Relaxed structures: Ti2GaGe3

The outermost plane of Ti on both faces of a (010) film of Ti2GaGe3 was replaced by Zr, Nb or Hf. The film has 36 atoms in its cell. They relaxed, at the in-plane lattice that an earlier step gave it.

A (010) film of Ti2GaGe3, about 11 Å thick (on the ordered crystal's own axes), relaxed in PBEsol:
36
Lattice="3.6606 0 0 0 13.9864 0 0 0 22.0972" pbc="T T F"
Ga 0 2.237 6.295
Ge 1.83 8.858 6.403
Ge 0 11.735 6.357
Ge 1.83 13.522 6.372
Ti 0 6.915 6.613
Ti 1.83 4.279 6.658
Ge 1.83 1.986 8.151
Ga 0 9.193 8.177
Ge 1.83 6.553 8.342
Ti 1.83 11.263 8.309
Ti 0 13.938 8.347
Ge 0 4.618 8.383
Ga 0 2.115 10.101
Ti 0 6.974 10.146
Ge 1.83 9.08 10.121
Ge 0 11.67 10.107
Ge 1.83 13.524 10.14
Ti 1.83 4.222 10.19
Ti 1.83 11.215 11.907
Ge 1.83 2.087 11.976
Ge 0 4.677 11.99
Ge 1.83 6.531 11.957
Ga 0 9.108 11.996
Ti 0 13.967 11.952
Ge 0 11.611 13.715
Ti 1.83 4.27 13.788
Ti 0 6.945 13.75
Ge 1.83 13.547 13.755
Ga 0 2.199 13.92
Ge 1.83 8.98 13.946
Ti 1.83 11.273 15.439
Ti 0 13.908 15.484
Ge 1.83 1.864 15.694
Ge 0 4.742 15.741
Ge 1.83 6.529 15.725
Ga 0 9.23 15.803

A (010) film of Ti2GaGe3, about 11 Å thick (on the ordered crystal's own axes), relaxed in r2SCAN:
36
Lattice="3.6606 0 0 0 13.9864 0 0 0 22.0972" pbc="T T F"
Ga 0 2.285 6.258
Ge 0 11.776 6.302
Ge 1.83 13.506 6.303
Ge 1.83 8.793 6.368
Ti 1.83 4.322 6.619
Ti 0 6.864 6.567
Ge 1.83 1.988 8.096
Ga 0 9.179 8.128
Ge 1.83 6.545 8.34
Ti 1.83 11.249 8.262
Ti 0 13.955 8.303
Ge 0 4.62 8.382
Ga 0 2.122 10.09
Ge 1.83 9.075 10.118
Ge 0 11.68 10.07
Ge 1.83 13.519 10.106
Ti 1.83 4.231 10.211
Ti 0 6.973 10.163
Ti 1.83 11.224 11.887
Ti 0 13.967 11.934
Ge 1.83 2.081 11.98
Ge 0 4.687 12.027
Ge 1.83 6.526 11.991
Ga 0 9.115 12.007
Ge 0 11.613 13.716
Ti 1.83 4.255 13.835
Ti 0 6.962 13.794
Ge 1.83 13.539 13.757
Ga 0 2.186 13.969
Ge 1.83 8.981 14.002
Ti 1.83 11.315 15.478
Ti 0 13.858 15.53
Ge 1.83 1.799 15.73
Ge 0 4.782 15.795
Ge 1.83 6.513 15.794
Ga 0 9.278 15.839

A (010) film of Ti2GaGe3, about 11 Å thick (on the ordered crystal's own axes), with Zr for the outermost Ti, relaxed in PBEsol:
36
Lattice="3.6606 0 0 0 13.9864 0 0 0 22.5186" pbc="T T F"
Ga 0 1.804 6.461
Ge 0 11.658 6.548
Zr 1.83 4.099 6.631
Zr 0 7.095 6.605
Ge 1.83 9.285 6.586
Ge 1.83 13.558 6.635
Ge 1.83 1.93 8.419
Ga 0 9.261 8.433
Ge 0 4.643 8.497
Ge 1.83 6.532 8.465
Ti 1.83 11.343 8.599
Ti 0 13.874 8.653
Ga 0 2.101 10.317
Ti 1.83 4.201 10.308
Ti 0 7 10.264
Ge 1.83 9.107 10.325
Ge 0 11.67 10.424
Ge 1.83 13.521 10.461
Ge 0 4.677 12.095
Ge 1.83 6.528 12.058
Ge 1.83 2.114 12.193
Ga 0 9.094 12.202
Ti 1.83 11.194 12.21
Ti 0 0.007 12.255
Ti 1.83 4.349 13.919
Ti 0 6.881 13.865
Ge 0 11.636 14.022
Ga 0 2.268 14.085
Ge 1.83 8.923 14.1
Ge 1.83 13.525 14.054
Zr 0 0.102 15.913
Ge 1.83 2.292 15.933
Ge 1.83 6.565 15.883
Zr 1.83 11.092 15.888
Ge 0 4.665 15.971
Ga 0 8.797 16.057

A (010) film of Ti2GaGe3, about 11 Å thick (on the ordered crystal's own axes), with Zr for the outermost Ti, relaxed in r2SCAN:
36
Lattice="3.6606 0 0 0 13.9864 0 0 0 22.5186" pbc="T T F"
Ga 0 1.749 6.422
Ge 0 11.672 6.49
Zr 1.83 4.077 6.579
Zr 0 7.114 6.552
Ge 1.83 9.32 6.55
Ge 1.83 13.561 6.593
Ge 1.83 1.923 8.397
Ge 1.83 6.522 8.427
Ga 0 9.268 8.404
Ge 0 4.656 8.46
Ti 1.83 11.352 8.571
Ti 0 13.871 8.635
Ti 0 7.007 10.245
Ga 0 2.097 10.312
Ti 1.83 4.196 10.296
Ge 1.83 9.109 10.318
Ge 0 11.678 10.422
Ge 1.83 13.511 10.464
Ge 0 4.685 12.097
Ge 1.83 6.518 12.055
Ge 1.83 2.116 12.2
Ga 0 9.09 12.207
Ti 1.83 11.189 12.223
Ti 0 0.014 12.273
Ti 1.83 4.359 13.947
Ti 0 6.877 13.883
Ga 0 2.275 14.114
Ge 1.83 8.917 14.121
Ge 0 11.649 14.059
Ge 1.83 13.515 14.092
Ge 1.83 6.568 15.926
Zr 1.83 11.07 15.94
Zr 0 0.121 15.966
Ge 1.83 2.326 15.968
Ge 0 4.679 16.029
Ga 0 8.743 16.096

A (010) film of Ti2GaGe3, about 11 Å thick (on the ordered crystal's own axes), with Nb for the outermost Ti, relaxed in PBEsol:
36
Lattice="3.6606 0 0 0 13.9864 0 0 0 22.5186" pbc="T T F"
Ga 0 2.323 6.467
Ge 0 11.724 6.548
Ge 1.83 13.494 6.532
Ge 1.83 8.852 6.618
Nb 1.83 4.342 6.902
Nb 0 6.861 6.882
Ge 1.83 1.951 8.3
Ga 0 9.198 8.409
Ti 1.83 11.254 8.49
Ti 0 13.939 8.507
Ge 1.83 6.554 8.648
Ge 0 4.589 8.665
Ga 0 2.109 10.282
Ge 0 11.675 10.282
Ge 1.83 13.52 10.302
Ti 1.83 4.225 10.429
Ti 0 6.986 10.396
Ge 1.83 9.085 10.354
Ti 1.83 11.218 12.09
Ti 0 13.98 12.122
Ge 1.83 2.092 12.165
Ge 0 4.681 12.237
Ge 1.83 6.527 12.217
Ga 0 9.102 12.236
Ge 0 11.582 13.853
Ge 1.83 13.547 13.871
Ti 1.83 4.261 14.029
Ti 0 6.946 14.012
Ga 0 2.205 14.109
Ge 1.83 8.944 14.219
Nb 1.83 11.335 15.617
Nb 0 13.854 15.636
Ge 1.83 1.859 15.901
Ge 0 4.731 15.971
Ge 1.83 6.501 15.987
Ga 0 9.316 16.052

A (010) film of Ti2GaGe3, about 11 Å thick (on the ordered crystal's own axes), with Nb for the outermost Ti, relaxed in r2SCAN:
36
Lattice="3.6606 0 0 0 13.9864 0 0 0 22.5186" pbc="T T F"
Ga 0 2.324 6.432
Ge 0 11.749 6.493
Ge 1.83 13.475 6.471
Ge 1.83 8.855 6.585
Nb 0 6.86 6.835
Nb 1.83 4.346 6.857
Ge 1.83 1.941 8.249
Ga 0 9.194 8.378
Ti 1.83 11.247 8.456
Ti 0 13.948 8.474
Ge 0 4.596 8.643
Ge 1.83 6.547 8.62
Ga 0 2.109 10.272
Ge 0 11.683 10.264
Ge 1.83 13.51 10.287
Ti 1.83 4.23 10.43
Ti 0 6.985 10.392
Ge 1.83 9.082 10.353
Ti 1.83 11.223 12.088
Ti 0 13.979 12.127
Ge 1.83 2.089 12.166
Ge 1.83 6.517 12.231
Ga 0 9.102 12.247
Ge 0 4.69 12.255
Ge 0 11.589 13.876
Ge 1.83 13.54 13.898
Ti 0 6.955 14.045
Ga 0 2.201 14.14
Ti 1.83 4.254 14.062
Ge 1.83 8.935 14.269
Nb 1.83 11.339 15.662
Nb 0 13.853 15.684
Ge 1.83 1.862 15.934
Ge 0 4.756 16.025
Ge 1.83 6.481 16.047
Ga 0 9.318 16.087

A (010) film of Ti2GaGe3, about 11 Å thick (on the ordered crystal's own axes), with Hf for the outermost Ti, relaxed in PBEsol:
36
Lattice="3.6606 0 0 0 13.9864 0 0 0 22.5186" pbc="T T F"
Ga 0 1.938 6.461
Ge 0 11.713 6.522
Hf 0 6.961 6.636
Ge 1.83 9.124 6.563
Ge 1.83 13.561 6.603
Hf 1.83 4.226 6.672
Ge 1.83 1.969 8.4
Ga 0 9.22 8.397
Ge 1.83 6.56 8.532
Ti 1.83 11.299 8.529
Ge 0 4.623 8.579
Ti 0 13.914 8.601
Ga 0 2.103 10.318
Ti 0 6.984 10.321
Ge 1.83 9.096 10.319
Ge 0 11.666 10.343
Ti 1.83 4.207 10.38
Ge 1.83 13.518 10.395
Ge 1.83 6.525 12.124
Ti 1.83 11.2 12.138
Ge 1.83 2.103 12.2
Ge 0 4.673 12.176
Ga 0 9.097 12.2
Ti 0 13.977 12.198
Ti 0 6.921 13.917
Ge 0 11.616 13.94
Ti 1.83 4.306 13.989
Ge 1.83 13.553 13.987
Ga 0 2.227 14.122
Ge 1.83 8.962 14.119
Hf 1.83 11.22 15.846
Ge 1.83 6.567 15.916
Hf 0 13.954 15.883
Ge 1.83 2.131 15.955
Ge 0 4.719 15.997
Ga 0 8.932 16.057

A (010) film of Ti2GaGe3, about 11 Å thick (on the ordered crystal's own axes), with Hf for the outermost Ti, relaxed in r2SCAN:
36
Lattice="3.6606 0 0 0 13.9864 0 0 0 22.5186" pbc="T T F"
Ga 0 1.907 6.434
Ge 1.83 9.114 6.528
Ge 0 11.765 6.469
Ge 1.83 13.578 6.549
Hf 1.83 4.213 6.629
Hf 0 6.961 6.591
Ge 1.83 1.965 8.378
Ga 0 9.224 8.356
Ge 1.83 6.547 8.504
Ti 1.83 11.304 8.489
Ge 0 4.634 8.553
Ti 0 13.915 8.581
Ga 0 2.1 10.318
Ti 0 6.986 10.308
Ge 1.83 9.094 10.308
Ge 0 11.669 10.329
Ti 1.83 4.201 10.377
Ge 1.83 13.504 10.392
Ge 1.83 6.511 12.127
Ti 1.83 11.194 12.142
Ge 1.83 2.101 12.21
Ge 0 4.676 12.19
Ga 0 9.093 12.201
Ti 0 13.979 12.211
Ti 0 6.922 13.937
Ti 1.83 4.311 14.029
Ge 0 11.627 13.965
Ge 1.83 13.54 14.015
Ge 1.83 8.958 14.141
Ga 0 2.231 14.163
Hf 1.83 11.207 15.89
Hf 0 13.954 15.928
Ge 1.83 2.121 15.991
Ge 0 4.772 16.05
Ge 1.83 6.585 15.97
Ga 0 8.9 16.084
